Relaxed structures from a DFT study of the reaction Si2H6(g) → Si2H5* + H* (dissociative adsorption; Si2H5 goes to the Ge atom and H to the Si atom) at the two atoms of one dimer (bare Ge and bare Si) on clean Ge(001)-2×1

They can include metastable forms and reference structures, such as a clean host or a free molecule. Learned potentials proposed many of the starting structures, and made any amorphous part.

A slab (Ge111H32Si), relaxed in r2SCAN+rVV10 with the first 64 atoms held:
144
Lattice="16.001 0 0 0 16.001 0 0 0 27.5" pbc="T T F"
H 2 0.829 6
H 6 0.829 6
H 10.001 0.829 6
H 14.001 0.829 6
H 2 3.171 6
H 6 3.171 6
H 10.001 3.171 6
H 14.001 3.171 6
H 2 4.829 6
H 6 4.829 6
H 10.001 4.829 6
H 14.001 4.829 6
H 2 7.171 6
H 6 7.171 6
H 10.001 7.171 6
H 14.001 7.171 6
H 2 8.83 6
H 6 8.83 6
H 10.001 8.83 6
H 14.001 8.83 6
H 2 11.172 6
H 6 11.172 6
H 10.001 11.172 6
H 14.001 11.172 6
H 2 12.83 6
H 6 12.83 6
H 10.001 12.83 6
H 14.001 12.83 6
H 2 15.172 6
H 6 15.172 6
H 10.001 15.172 6
H 14.001 15.172 6
Ge 2 2 7
Ge 6 2 7
Ge 10.001 2 7
Ge 14.001 2 7
Ge 2 6 7
Ge 6 6 7
Ge 10.001 6 7
Ge 14.001 6 7
Ge 2 10.001 7
Ge 6 10.001 7
Ge 10.001 10.001 7
Ge 14.001 10.001 7
Ge 2 14.001 7
Ge 6 14.001 7
Ge 10.001 14.001 7
Ge 14.001 14.001 7
Ge 0 2 8.414
Ge 4 2 8.414
Ge 8.001 2 8.414
Ge 12.001 2 8.414
Ge 0 6 8.414
Ge 4 6 8.414
Ge 8.001 6 8.414
Ge 12.001 6 8.414
Ge 0 10.001 8.414
Ge 4 10.001 8.414
Ge 8.001 10.001 8.414
Ge 12.001 10.001 8.414
Ge 0 14.001 8.414
Ge 4 14.001 8.414
Ge 8.001 14.001 8.414
Ge 12.001 14.001 8.414
Ge 4.013 0 9.825
Ge 7.936 0 9.824
Ge 12.013 -0.001 9.825
Ge 15.936 0 9.824
Ge 4.065 4.001 9.824
Ge 7.989 4.001 9.825
Ge 12.068 3.999 9.821
Ge 15.988 4.001 9.826
Ge 4.011 8 9.825
Ge 7.933 8 9.821
Ge 12.012 8 9.825
Ge 15.937 8.001 9.822
Ge 4.065 12 9.824
Ge 7.989 12.001 9.825
Ge 12.068 12.001 9.821
Ge 15.987 12.001 9.826
Ge 1.966 0.002 11.144
Ge 9.967 -0.001 11.145
Ge 2.034 4.003 11.144
Ge 10.038 3.999 11.138
Ge 1.966 8.001 11.145
Ge 9.962 8 11.14
Ge 2.034 12.003 11.144
Ge 10.038 12.004 11.139
Ge 5.969 0 11.33
Ge 13.969 0 11.33
Ge 6.033 4.001 11.331
Ge 14.031 4.002 11.332
Ge 5.968 8 11.329
Ge 13.972 8 11.327
Ge 6.033 11.999 11.332
Ge 14.03 11.998 11.333
Ge 1.999 2.003 12.532
Ge 10.003 2.002 12.531
Ge 1.998 6.002 12.536
Ge 10.002 5.997 12.527
Ge 1.999 10.003 12.531
Ge 10 10.004 12.525
Ge 2 14.003 12.535
Ge 10.002 13.999 12.536
Ge 6 2 12.792
Ge 13.999 2 12.792
Ge 5.998 6.003 12.792
Ge 13.997 6.005 12.791
Ge 5.998 9.997 12.793
Ge 13.996 9.996 12.792
Ge 6 14 12.79
Ge 13.999 14 12.791
Ge 0.086 1.869 14.127
Ge 8.089 1.87 14.125
Ge 3.911 2.127 14.126
Ge 11.913 2.136 14.129
Ge 3.913 5.868 14.131
Ge 11.912 5.912 14.14
Ge 0.083 6.127 14.13
Ge 8.092 6.125 14.122
Ge 0.085 9.868 14.127
Ge 8.093 9.875 14.121
Ge 3.909 10.127 14.128
Ge 11.91 10.091 14.138
Ge 3.914 13.868 14.13
Ge 11.915 13.864 14.133
Ge 0.085 14.128 14.128
Ge 8.087 14.13 14.128
Si 10.999 8.001 14.824
Ge 11.016 -0.001 14.914
Ge 0.983 3.998 14.916
Ge 8.986 4 14.916
Ge 3.011 7.996 14.915
Ge 0.983 11.998 14.914
Ge 8.985 12 14.919
Ge 3.013 15.997 14.913
Ge 8.626 0 15.739
Ge 3.375 3.996 15.743
Ge 11.38 4.018 15.742
Ge 0.621 7.998 15.742
Ge 8.704 8.001 15.7
Ge 3.375 11.997 15.743
Ge 11.38 11.983 15.744
Ge 0.623 15.999 15.741

A slab (Ge111H38Si3), relaxed in r2SCAN+rVV10 with the first 64 atoms held:
152
Lattice="16.001 0 0 0 16.001 0 0 0 27.5" pbc="T T F"
H 2 0.829 6
H 6 0.829 6
H 10.001 0.829 6
H 14.001 0.829 6
H 2 3.171 6
H 6 3.171 6
H 10.001 3.171 6
H 14.001 3.171 6
H 2 4.829 6
H 6 4.829 6
H 10.001 4.829 6
H 14.001 4.829 6
H 2 7.171 6
H 6 7.171 6
H 10.001 7.171 6
H 14.001 7.171 6
H 2 8.83 6
H 6 8.83 6
H 10.001 8.83 6
H 14.001 8.83 6
H 2 11.172 6
H 6 11.172 6
H 10.001 11.172 6
H 14.001 11.172 6
H 2 12.83 6
H 6 12.83 6
H 10.001 12.83 6
H 14.001 12.83 6
H 2 15.172 6
H 6 15.172 6
H 10.001 15.172 6
H 14.001 15.172 6
Ge 2 2 7
Ge 6 2 7
Ge 10.001 2 7
Ge 14.001 2 7
Ge 2 6 7
Ge 6 6 7
Ge 10.001 6 7
Ge 14.001 6 7
Ge 2 10.001 7
Ge 6 10.001 7
Ge 10.001 10.001 7
Ge 14.001 10.001 7
Ge 2 14.001 7
Ge 6 14.001 7
Ge 10.001 14.001 7
Ge 14.001 14.001 7
Ge 0 2 8.414
Ge 4 2 8.414
Ge 8.001 2 8.414
Ge 12.001 2 8.414
Ge 0 6 8.414
Ge 4 6 8.414
Ge 8.001 6 8.414
Ge 12.001 6 8.414
Ge 0 10.001 8.414
Ge 4 10.001 8.414
Ge 8.001 10.001 8.414
Ge 12.001 10.001 8.414
Ge 0 14.001 8.414
Ge 4 14.001 8.414
Ge 8.001 14.001 8.414
Ge 12.001 14.001 8.414
Ge 4.013 0 9.826
Ge 7.939 0 9.825
Ge 12.012 0 9.825
Ge 15.936 0 9.825
Ge 4.066 4 9.824
Ge 7.989 3.999 9.823
Ge 12.063 4 9.825
Ge 15.986 4.001 9.827
Ge 4.016 8.001 9.822
Ge 7.937 8 9.818
Ge 12.013 8 9.823
Ge 15.939 8 9.822
Ge 4.063 12 9.826
Ge 7.985 12.004 9.821
Ge 12.062 12.001 9.824
Ge 15.985 12 9.828
Ge 1.967 0.003 11.146
Ge 2.034 4.001 11.144
Ge 10.031 4 11.145
Ge 1.971 8.002 11.139
Ge 9.965 8 11.137
Ge 2.031 12.002 11.147
Ge 10.026 12.008 11.138
Ge 9.97 0 11.15
Ge 5.971 -0.001 11.331
Ge 13.968 -0.001 11.333
Ge 6.035 3.999 11.33
Ge 14.028 4.003 11.335
Ge 5.972 8.001 11.325
Ge 13.973 8 11.326
Ge 6.033 11.999 11.331
Ge 14.027 11.996 11.335
Ge 1.998 2.004 12.536
Ge 10.003 2.001 12.537
Ge 2.009 6.004 12.527
Ge 10.011 5.999 12.523
Ge 2.002 9.998 12.534
Ge 9.998 10.009 12.506
Ge 2.001 14.004 12.536
Ge 10.003 14.001 12.54
Ge 6.003 1.998 12.792
Ge 13.998 2.001 12.796
Ge 6.016 6.003 12.787
Ge 13.998 6.006 12.794
Ge 6.014 9.996 12.791
Ge 13.992 9.992 12.796
Ge 6.005 13.999 12.793
Ge 13.998 13.998 12.794
Ge 0.085 1.87 14.134
Ge 8.09 1.865 14.132
Ge 3.913 2.125 14.127
Ge 11.912 2.137 14.138
Ge 3.926 5.863 14.119
Ge 11.895 5.916 14.117
Ge 0.098 6.126 14.114
Ge 8.107 6.138 14.121
Ge 0.087 9.869 14.13
Ge 8.109 9.858 14.12
Ge 3.921 10.13 14.122
Ge 11.875 10.088 14.092
Ge 3.915 13.871 14.129
Ge 11.915 13.862 14.139
Ge 0.086 14.127 14.129
Ge 8.092 14.125 14.136
Ge 11.016 -0.001 14.925
Ge 0.99 3.998 14.915
Ge 8.985 4.002 14.899
Ge 3.039 7.994 14.906
Ge 0.986 11.999 14.915
Ge 8.994 11.99 14.906
Ge 3.013 15.998 14.918
Si 11.066 8.004 14.983
Ge 3.381 3.999 15.735
Ge 11.365 4.031 15.726
Ge 0.654 7.992 15.722
Ge 8.671 7.997 15.749
Ge 3.376 11.997 15.738
Ge 11.381 11.961 15.724
Ge 0.622 15.997 15.743
Ge 8.624 15.998 15.745
H 13.794 9.076 16.415
H 14.359 5.42 16.693
H 11.658 7.947 16.684
Si 13.033 8.236 17.363
Si 13.995 6.174 17.917
H 12.622 9.035 18.545
H 13.014 5.41 18.725
H 15.204 6.456 18.73

A slab (Ge111H38Si3), relaxed in r2SCAN+rVV10 with the first 64 atoms held:
152
Lattice="16.001 0 0 0 16.001 0 0 0 27.5" pbc="T T F"
H 2 0.829 6
H 6 0.829 6
H 10.001 0.829 6
H 14.001 0.829 6
H 2 3.171 6
H 6 3.171 6
H 10.001 3.171 6
H 14.001 3.171 6
H 2 4.829 6
H 6 4.829 6
H 10.001 4.829 6
H 14.001 4.829 6
H 2 7.171 6
H 6 7.171 6
H 10.001 7.171 6
H 14.001 7.171 6
H 2 8.83 6
H 6 8.83 6
H 10.001 8.83 6
H 14.001 8.83 6
H 2 11.172 6
H 6 11.172 6
H 10.001 11.172 6
H 14.001 11.172 6
H 2 12.83 6
H 6 12.83 6
H 10.001 12.83 6
H 14.001 12.83 6
H 2 15.172 6
H 6 15.172 6
H 10.001 15.172 6
H 14.001 15.172 6
Ge 2 2 7
Ge 6 2 7
Ge 10.001 2 7
Ge 14.001 2 7
Ge 2 6 7
Ge 6 6 7
Ge 10.001 6 7
Ge 14.001 6 7
Ge 2 10.001 7
Ge 6 10.001 7
Ge 10.001 10.001 7
Ge 14.001 10.001 7
Ge 2 14.001 7
Ge 6 14.001 7
Ge 10.001 14.001 7
Ge 14.001 14.001 7
Ge 0 2 8.414
Ge 4 2 8.414
Ge 8.001 2 8.414
Ge 12.001 2 8.414
Ge 0 6 8.414
Ge 4 6 8.414
Ge 8.001 6 8.414
Ge 12.001 6 8.414
Ge 0 10.001 8.414
Ge 4 10.001 8.414
Ge 8.001 10.001 8.414
Ge 12.001 10.001 8.414
Ge 0 14.001 8.414
Ge 4 14.001 8.414
Ge 8.001 14.001 8.414
Ge 12.001 14.001 8.414
Ge 4.012 -0.001 9.826
Ge 7.938 0 9.824
Ge 12.013 0 9.826
Ge 15.936 0 9.825
Ge 4.067 4 9.824
Ge 7.989 4 9.824
Ge 12.064 4 9.824
Ge 15.987 4.001 9.827
Ge 4.016 7.999 9.823
Ge 7.938 8 9.82
Ge 12.012 8 9.824
Ge 15.938 8 9.821
Ge 4.067 12 9.824
Ge 7.985 12.004 9.821
Ge 12.063 12.001 9.823
Ge 15.987 12 9.826
Ge 9.968 0.003 11.148
Ge 2.035 3.998 11.143
Ge 10.032 4.005 11.144
Ge 1.97 7.994 11.139
Ge 9.965 8.003 11.141
Ge 2.035 11.998 11.142
Ge 10.027 12.008 11.138
Ge 1.966 15.999 11.147
Ge 5.971 0 11.33
Ge 13.969 0.001 11.332
Ge 6.035 4.003 11.332
Ge 14.029 4.001 11.333
Ge 5.973 7.999 11.327
Ge 13.972 8 11.325
Ge 6.035 11.996 11.333
Ge 14.029 11.998 11.331
Ge 2.001 2 12.535
Ge 10.001 2.005 12.534
Ge 2.005 5.998 12.534
Ge 10.009 6.003 12.528
Ge 2.008 9.993 12.524
Ge 10.004 10.012 12.513
Ge 2.002 13.996 12.536
Ge 10.001 14.003 12.536
Ge 6.005 2.001 12.791
Ge 14 2.001 12.796
Ge 6.015 6.005 12.793
Ge 13.998 6.004 12.79
Ge 6.015 9.993 12.795
Ge 13.998 9.996 12.789
Ge 6.004 13.999 12.788
Ge 14.002 13.999 12.791
Ge 0.089 1.868 14.133
Ge 8.091 1.873 14.131
Ge 3.917 2.129 14.127
Ge 11.912 2.142 14.132
Ge 3.922 5.869 14.127
Ge 11.9 5.909 14.116
Ge 0.087 6.125 14.123
Ge 8.107 6.138 14.127
Ge 0.094 9.865 14.112
Ge 8.112 9.855 14.125
Ge 3.919 10.125 14.123
Ge 11.888 10.091 14.094
Ge 3.919 13.87 14.128
Ge 11.917 13.871 14.131
Ge 0.087 14.124 14.132
Ge 8.088 14.131 14.13
Ge 11.016 0.005 14.921
Ge 0.991 3.998 14.916
Ge 8.995 4.006 14.909
Ge 3.021 7.996 14.918
Ge 0.987 11.992 14.91
Ge 8.982 11.995 14.903
Ge 3.021 15.999 14.913
Si 11.084 8.003 14.981
Ge 8.622 0.001 15.74
Ge 3.384 3.999 15.742
Ge 11.383 4.029 15.733
Ge 0.622 7.997 15.729
Ge 8.696 7.994 15.747
Ge 3.379 11.995 15.736
Ge 11.37 11.976 15.71
Ge 0.633 15.995 15.744
H 12.039 7.952 16.516
H 14.275 10.544 16.589
Si 11.982 8.736 17.861
H 10.676 9.428 17.885
Si 13.84 10.165 17.956
H 14.943 9.468 18.661
H 13.43 11.37 18.719
H 11.993 7.629 18.848

A slab (Ge111H38Si3), relaxed in r2SCAN+rVV10 with the first 64 atoms held:
152
Lattice="16.001 0 0 0 16.001 0 0 0 27.5" pbc="T T F"
H 2 0.829 6
H 6 0.829 6
H 10.001 0.829 6
H 14.001 0.829 6
H 2 3.171 6
H 6 3.171 6
H 10.001 3.171 6
H 14.001 3.171 6
H 2 4.829 6
H 6 4.829 6
H 10.001 4.829 6
H 14.001 4.829 6
H 2 7.171 6
H 6 7.171 6
H 10.001 7.171 6
H 14.001 7.171 6
H 2 8.83 6
H 6 8.83 6
H 10.001 8.83 6
H 14.001 8.83 6
H 2 11.172 6
H 6 11.172 6
H 10.001 11.172 6
H 14.001 11.172 6
H 2 12.83 6
H 6 12.83 6
H 10.001 12.83 6
H 14.001 12.83 6
H 2 15.172 6
H 6 15.172 6
H 10.001 15.172 6
H 14.001 15.172 6
Ge 2 2 7
Ge 6 2 7
Ge 10.001 2 7
Ge 14.001 2 7
Ge 2 6 7
Ge 6 6 7
Ge 10.001 6 7
Ge 14.001 6 7
Ge 2 10.001 7
Ge 6 10.001 7
Ge 10.001 10.001 7
Ge 14.001 10.001 7
Ge 2 14.001 7
Ge 6 14.001 7
Ge 10.001 14.001 7
Ge 14.001 14.001 7
Ge 0 2 8.414
Ge 4 2 8.414
Ge 8.001 2 8.414
Ge 12.001 2 8.414
Ge 0 6 8.414
Ge 4 6 8.414
Ge 8.001 6 8.414
Ge 12.001 6 8.414
Ge 0 10.001 8.414
Ge 4 10.001 8.414
Ge 8.001 10.001 8.414
Ge 12.001 10.001 8.414
Ge 0 14.001 8.414
Ge 4 14.001 8.414
Ge 8.001 14.001 8.414
Ge 12.001 14.001 8.414
Ge 4.012 0 9.825
Ge 7.94 0 9.825
Ge 15.936 0 9.824
Ge 4.064 4.001 9.823
Ge 7.991 4.001 9.825
Ge 12.065 4 9.821
Ge 15.986 4.002 9.827
Ge 4.012 8 9.825
Ge 7.938 8 9.823
Ge 12.018 8.002 9.822
Ge 15.938 8 9.823
Ge 4.064 12.001 9.823
Ge 7.99 12.001 9.825
Ge 12.066 12.002 9.822
Ge 15.986 12.001 9.826
Ge 12.015 15.999 9.823
Ge 1.966 0 11.146
Ge 9.974 -0.002 11.144
Ge 2.033 4.002 11.144
Ge 10.038 4.004 11.141
Ge 1.967 8 11.146
Ge 9.973 8.002 11.138
Ge 2.033 12.001 11.143
Ge 10.037 12.003 11.143
Ge 5.97 0 11.327
Ge 13.969 0 11.33
Ge 6.032 4.002 11.328
Ge 14.027 4.002 11.332
Ge 5.97 7.999 11.328
Ge 13.971 7.998 11.329
Ge 6.032 12.001 11.329
Ge 14.028 11.998 11.333
Ge 1.996 2.003 12.534
Ge 9.997 1.999 12.522
Ge 1.997 6 12.537
Ge 10.002 6.009 12.524
Ge 1.997 10.002 12.534
Ge 10.003 10.001 12.526
Ge 1.998 14 12.534
Ge 10 13.999 12.538
Ge 5.996 2.001 12.786
Ge 13.989 2 12.79
Ge 5.998 6.001 12.791
Ge 13.986 6.001 12.795
Ge 5.995 10 12.788
Ge 13.994 9.995 12.791
Ge 5.998 14.001 12.789
Ge 13.996 14 12.791
Ge 0.079 1.869 14.125
Ge 8.097 1.864 14.093
Ge 3.912 2.13 14.127
Ge 11.901 2.138 14.126
Ge 3.914 5.872 14.133
Ge 0.078 6.126 14.127
Ge 8.107 6.128 14.092
Ge 0.081 9.869 14.127
Ge 8.087 9.88 14.112
Ge 3.911 10.131 14.129
Ge 11.91 10.086 14.143
Ge 3.912 13.873 14.127
Ge 11.912 13.863 14.136
Ge 0.082 14.126 14.127
Ge 8.083 14.132 14.131
Ge 11.902 5.901 14.152
Si 10.997 7.997 14.822
Ge 3.012 0 14.914
Ge 11.01 0 14.905
Ge 0.978 3.996 14.919
Ge 3.012 8 14.916
Ge 0.98 11.997 14.915
Ge 8.982 12.002 14.919
Ge 8.931 3.995 14.997
Ge 8.622 0.015 15.728
Ge 3.374 3.999 15.743
Ge 0.621 7.997 15.738
Ge 8.695 8.005 15.679
Ge 3.373 12.002 15.741
Ge 11.376 11.981 15.743
Ge 0.621 15.999 15.737
Ge 11.383 4.003 15.769
H 8.039 3.84 16.743
H 6.451 5.635 17.013
Si 7.419 4.805 17.766
H 10.287 6.186 17.88
H 6.697 3.89 18.686
Si 9.164 5.959 18.82
H 8.658 7.248 19.348
H 9.637 5.111 19.945
